Relaxed structures: P63/mmc Co(0001) on R-3c InF3(0001)

8 cells of Co(0001) on 2 of InF3(0001), with [11-20] along [11-20]; the film is strained by +3.0% and +3.0% in the plane and −3.4% along its normal. The learned potential PET-MAD placed the film on the substrate, for up to three pairs of terminations. DFT then relaxed up to 6 Å on each side of the interface, with the rest of the substrate held and the rest of the film rigid, and the same atoms of each slab alone.

The interface (Co48F48In16), relaxed in r2SCAN+rVV10:
112
Lattice="-2.5413 4.4017 0 -7.6241 -4.4017 0 0 0 43.2" pbc="T T F"
F -7.574 -0.059 6.949
F -2.084 1.088 7.051
F -2.796 3.577 7.055
F -6.876 -2.542 7.208
F -5.333 1.786 7.188
F -4.351 -0.766 7.365
In -8.661 -1.655 7.801
In -2.245 -0.776 7.899
In -4.901 -2.673 7.955
F -8.604 -0.086 9.302
F -3.448 3.019 9.448
F -5.869 -1.537 9.489
F -0.878 1.467 9.46
F -3.274 -0.027 9.595
F -6.116 1.396 9.567
In -5.061 -0.015 10.673
In -0.014 0.021 10.719
F -6.756 -2.97 11.921
F -4.277 -1.467 11.921
F -6.756 0.036 11.921
F -1.673 0.036 11.921
F -4.215 1.431 11.921
F -1.736 2.934 11.921
In -5.083 -2.934 13.156
In -2.541 1.467 13.156
F -5.951 -1.503 14.391
F -8.43 0 14.391
F -3.347 0 14.391
F -5.951 1.503 14.391
F -0.868 1.503 14.391
F -3.409 2.898 14.391
In -7.624 -1.467 15.626
In -2.541 -1.467 15.626
F -6.819 -2.934 16.861
F -9.297 -1.431 16.861
F -4.215 -1.431 16.861
F -6.756 -0.036 16.861
F -1.673 -0.036 16.861
F -4.277 1.467 16.861
In -5.083 0 18.096
In 0 0 18.096
F -5.888 -1.467 19.331
F -8.492 0.036 19.331
F -3.409 0.036 19.331
F -5.951 1.431 19.331
F -0.868 1.431 19.331
F -3.347 2.934 19.331
In -2.532 1.449 20.507
In -5.086 -2.908 20.599
F -6.941 -2.834 21.574
F -3.992 -1.47 21.628
F -1.484 0.043 21.616
F -4.28 1.415 21.603
F -7.18 -0.036 21.914
F -2.002 2.739 22.077
In -4.765 2.984 22.838
In -7.811 -1.683 23.071
F -5.807 -1.688 23.608
F -3.183 0.235 23.676
F -5.904 1.573 23.86
F -3.583 2.977 24.541
F -8.12 -3.09 24.563
F -8.346 -0.391 24.61
In -4.981 -0.127 24.651
Co -7.638 -3.041 26.515
Co -8.768 -0.808 26.538
Co -3.773 3.439 26.517
Co -2.53 1.285 26.675
Co -7.558 1.375 26.679
Co -6.28 -0.873 26.791
Co -3.757 -0.886 26.799
Co -5.057 1.342 26.806
Co -7.625 -1.635 28.525
Co -8.866 0.593 28.486
Co -1.197 0.587 28.476
Co -2.486 2.828 28.47
Co -5.045 -1.626 28.636
Co -6.337 0.62 28.632
Co -3.727 0.615 28.631
Co -4.976 2.835 28.593
Co -7.565 -3.064 30.558
Co -8.836 -0.857 30.557
Co -6.307 -0.863 30.585
Co -3.762 -0.867 30.596
Co -7.591 1.327 30.609
Co -5.03 1.338 30.596
Co -2.46 1.353 30.57
Co -3.742 3.548 30.579
Co -7.572 -1.595 32.514
Co -5.03 -1.595 32.514
Co -8.842 0.606 32.514
Co -6.301 0.606 32.514
Co -3.76 0.606 32.514
Co -1.218 0.606 32.514
Co -5.03 2.806 32.514
Co -2.489 2.806 32.514
Co -7.572 -3.063 34.449
Co -8.842 -0.862 34.449
Co -6.301 -0.862 34.449
Co -3.76 -0.862 34.449
Co -7.572 1.339 34.449
Co -5.03 1.339 34.449
Co -2.489 1.339 34.449
Co -3.76 3.54 34.449
Co -7.572 -1.595 36.383
Co -5.03 -1.595 36.383
Co -8.842 0.606 36.383
Co -6.301 0.606 36.383
Co -3.76 0.606 36.383
Co -1.218 0.606 36.383
Co -5.03 2.806 36.383
Co -2.489 2.806 36.383

The strained slab of P63/mmc Co(0001) alone (Co48), relaxed in r2SCAN+rVV10:
48
Lattice="-2.5413 4.4017 0 -7.6241 -4.4017 0 0 0 23.04" pbc="T T F"
Co -7.569 -3.06 6.662
Co -8.839 -0.859 6.662
Co -6.298 -0.859 6.662
Co -3.757 -0.859 6.662
Co -7.569 1.342 6.662
Co -5.027 1.342 6.662
Co -2.486 1.342 6.662
Co -3.757 3.543 6.662
Co -7.564 -1.59 8.54
Co -5.023 -1.59 8.54
Co -8.835 0.611 8.54
Co -6.293 0.611 8.54
Co -3.752 0.611 8.54
Co -1.211 0.611 8.54
Co -5.023 2.812 8.54
Co -2.481 2.812 8.54
Co -7.568 -3.06 10.56
Co -8.839 -0.859 10.56
Co -6.297 -0.859 10.56
Co -3.756 -0.859 10.56
Co -7.568 1.342 10.56
Co -5.026 1.342 10.56
Co -2.485 1.342 10.56
Co -3.756 3.543 10.56
Co -7.566 -1.591 12.487
Co -5.024 -1.591 12.487
Co -8.836 0.61 12.487
Co -6.295 0.61 12.487
Co -3.754 0.61 12.487
Co -1.212 0.61 12.487
Co -5.024 2.811 12.487
Co -2.483 2.811 12.487
Co -7.566 -3.058 14.421
Co -8.836 -0.857 14.421
Co -6.295 -0.857 14.421
Co -3.754 -0.858 14.421
Co -7.566 1.343 14.421
Co -5.024 1.343 14.421
Co -2.483 1.343 14.421
Co -3.754 3.544 14.421
Co -7.566 -1.591 16.356
Co -5.024 -1.591 16.356
Co -8.836 0.61 16.356
Co -6.295 0.61 16.356
Co -3.754 0.61 16.356
Co -1.212 0.61 16.356
Co -5.024 2.811 16.356
Co -2.483 2.811 16.356
